Relaxed surfaces of CoIrGe2 (P21/m)

Miller indices refer to the conventional cell with roughly a = 5.5 Å, b = 3.3 Å, c = 6.2 Å, beta = 90.3°. A slab's termination, or an adsorbate's site, needn't be the most stable one. Unless it was free, the lattice is the bulk crystal's, which may come from another functional.

A (011) slab with H added as an adsorbate (12 Co, 24 Ge, 1 H and 12 Ir atoms, net moment 0.4 μB), relaxed in r2SCAN with the first 24 atoms held:
49
Lattice="7.1113 0 0 0.0033 11.1041 0 0 0 22.0381" pbc="T T F"
Ge 0.741 4.567 6.022
Ge 0.743 10.119 6.022
Ge 4.379 3.878 6.168
Ge 4.381 9.431 6.168
Ir 2.286 2.81 6.748
Ir 2.288 8.362 6.748
Co 5.859 0.026 6.878
Co 5.86 5.578 6.878
Co 2.792 5.498 7.01
Co 2.794 11.051 7.01
Ir 6.404 2.866 7.133
Ir 6.405 8.418 7.133
Ge 4.3 1.582 7.632
Ge 4.301 7.134 7.632
Ge 0.827 1.053 7.752
Ge 0.828 6.605 7.752
Ge 2.762 3.905 8.883
Ge 6.395 4.555 8.914
Ge 2.764 9.457 8.883
Ge 6.397 10.107 8.914
Co 4.306 0 9.619
Co 4.308 5.552 9.619
Ir 0.75 2.774 9.776
Ir 0.752 8.326 9.776
Ir 4.838 2.777 9.764
Ir 4.829 8.329 9.814
Co 1.276 0.004 9.914
Co 1.27 5.543 9.91
Ge 6.305 0.996 10.628
Ge 6.31 6.548 10.639
Ge 2.809 7.166 10.62
Ge 2.824 1.646 10.65
Ge 4.792 4.494 11.775
Ge 4.774 10.075 11.769
Ge 1.287 3.969 11.901
Ge 1.319 9.531 11.875
Ir 6.31 2.679 12.41
Co 2.812 0.056 12.525
Co 2.824 5.575 12.505
Ir 6.34 8.323 12.509
Co 6.854 5.546 12.669
Ir 3.337 8.274 12.715
Co 6.86 11.081 12.675
Ir 3.315 2.746 12.776
Ge 1.273 7.179 13.322
Ge 1.227 1.683 13.381
Ge 4.847 0.993 13.529
Ge 4.852 6.495 13.529
H 6.31 8.806 14.028

A (011) slab with H added as an adsorbate (12 Co, 24 Ge, 1 H and 12 Ir atoms, net moment 0.1 μB), relaxed in r2SCAN with the first 24 atoms held:
49
Lattice="7.1113 0 0 0.0033 11.1041 0 0 0 22.0381" pbc="T T F"
Ge 0.741 4.567 6.022
Ge 0.743 10.119 6.022
Ge 4.379 3.878 6.168
Ge 4.381 9.431 6.168
Ir 2.286 2.81 6.748
Ir 2.288 8.362 6.748
Co 5.859 0.026 6.878
Co 5.86 5.578 6.878
Co 2.792 5.498 7.01
Co 2.794 11.051 7.01
Ir 6.404 2.866 7.133
Ir 6.405 8.418 7.133
Ge 4.3 1.582 7.632
Ge 4.301 7.134 7.632
Ge 0.827 1.053 7.752
Ge 0.828 6.605 7.752
Ge 2.762 3.905 8.883
Ge 6.395 4.555 8.914
Ge 2.764 9.457 8.883
Ge 6.397 10.107 8.914
Co 4.306 0 9.619
Co 4.308 5.552 9.619
Ir 0.75 2.774 9.776
Ir 0.752 8.326 9.776
Ir 4.827 2.781 9.777
Ir 4.832 8.331 9.764
Co 1.272 0.004 9.932
Co 1.274 5.553 9.932
Ge 6.295 0.997 10.626
Ge 6.303 6.562 10.626
Ge 2.818 1.653 10.671
Ge 2.822 7.192 10.662
Ge 4.755 4.49 11.749
Ge 4.745 10.056 11.798
Ge 1.242 3.988 11.865
Ge 1.279 9.535 11.914
Ir 6.276 2.688 12.415
Ir 6.297 8.243 12.424
Co 2.778 0.115 12.52
Co 2.802 5.55 12.666
Co 6.798 5.525 12.666
Co 6.813 11.08 12.667
Ir 3.283 8.295 12.779
Ir 3.256 2.813 12.893
Ge 1.167 1.684 13.399
Ge 1.206 7.205 13.386
Ge 4.803 1.009 13.517
Ge 4.83 6.554 13.485
H 2.974 4.277 13.788

A (011) slab with S added as an adsorbate (12 Co, 24 Ge, 12 Ir and 1 S atoms, net moment 0.3 μB), relaxed in r2SCAN with the first 24 atoms held:
49
Lattice="7.1113 0 0 0.0033 11.1041 0 0 0 22.0381" pbc="T T F"
Ge 0.741 4.567 6.022
Ge 0.743 10.119 6.022
Ge 4.379 3.878 6.168
Ge 4.381 9.431 6.168
Ir 2.286 2.81 6.748
Ir 2.288 8.362 6.748
Co 5.859 0.026 6.878
Co 5.86 5.578 6.878
Co 2.792 5.498 7.01
Co 2.794 11.051 7.01
Ir 6.404 2.866 7.133
Ir 6.405 8.418 7.133
Ge 4.3 1.582 7.632
Ge 4.301 7.134 7.632
Ge 0.827 1.053 7.752
Ge 0.828 6.605 7.752
Ge 2.762 3.905 8.883
Ge 6.395 4.555 8.914
Ge 2.764 9.457 8.883
Ge 6.397 10.107 8.914
Co 4.306 0 9.619
Co 4.308 5.552 9.619
Ir 0.75 2.774 9.776
Ir 0.752 8.326 9.776
Ir 4.835 2.787 9.767
Ir 4.821 8.33 9.809
Co 1.28 0.017 9.894
Co 1.267 5.547 9.932
Ge 6.304 1.002 10.62
Ge 2.83 1.643 10.64
Ge 6.311 6.561 10.683
Ge 2.805 7.166 10.694
Ge 1.315 3.978 11.843
Ge 4.807 4.525 11.813
Ge 1.341 9.569 11.818
Ge 4.826 10.071 11.782
Ir 6.328 2.679 12.401
Co 2.838 0.073 12.507
Ir 6.386 8.274 12.454
Co 2.83 5.602 12.654
Ir 3.327 8.344 12.739
Co 6.888 11.079 12.654
Ir 3.325 2.755 12.754
Co 6.877 5.537 12.754
Ge 1.244 1.701 13.371
Ge 4.866 1.003 13.513
Ge 4.89 6.657 13.566
Ge 1.231 7.652 13.77
S 1.3 5.515 14.408

A (011) slab (12 Co, 24 Ge and 12 Ir atoms, net moment 0.6 μB), relaxed in r2SCAN with the first 24 atoms held:
48
Lattice="7.1113 0 0 0.0033 11.1041 0 0 0 22.0381" pbc="T T F"
Ge 0.741 4.567 6.022
Ge 0.743 10.119 6.022
Ge 4.379 3.878 6.168
Ge 4.381 9.431 6.168
Ir 2.286 2.81 6.748
Ir 2.288 8.362 6.748
Co 5.859 0.026 6.878
Co 5.86 5.578 6.878
Co 2.792 5.498 7.01
Co 2.794 11.051 7.01
Ir 6.404 2.866 7.133
Ir 6.405 8.418 7.133
Ge 4.3 1.582 7.632
Ge 4.301 7.134 7.632
Ge 0.827 1.053 7.752
Ge 0.828 6.605 7.752
Ge 2.762 3.905 8.883
Ge 6.395 4.555 8.914
Ge 2.764 9.457 8.883
Ge 6.397 10.107 8.914
Co 4.306 0 9.619
Co 4.308 5.552 9.619
Ir 0.75 2.774 9.776
Ir 0.752 8.326 9.776
Ir 4.832 2.775 9.761
Ir 4.838 8.333 9.754
Co 1.276 0 9.92
Co 1.275 5.552 9.922
Ge 6.3 0.998 10.627
Ge 6.302 6.549 10.61
Ge 2.821 1.645 10.658
Ge 2.826 7.203 10.65
Ge 4.764 4.481 11.777
Ge 4.756 10.053 11.787
Ge 1.278 3.96 11.907
Ge 1.29 9.526 11.901
Ir 6.291 2.678 12.417
Ir 6.299 8.244 12.388
Co 2.793 0.053 12.535
Co 6.846 5.536 12.645
Co 2.797 5.587 12.561
Co 6.838 11.072 12.66
Ir 3.297 2.742 12.793
Ir 3.29 8.29 12.798
Ge 1.206 1.668 13.378
Ge 1.193 7.246 13.395
Ge 4.839 0.981 13.528
Ge 4.854 6.542 13.463
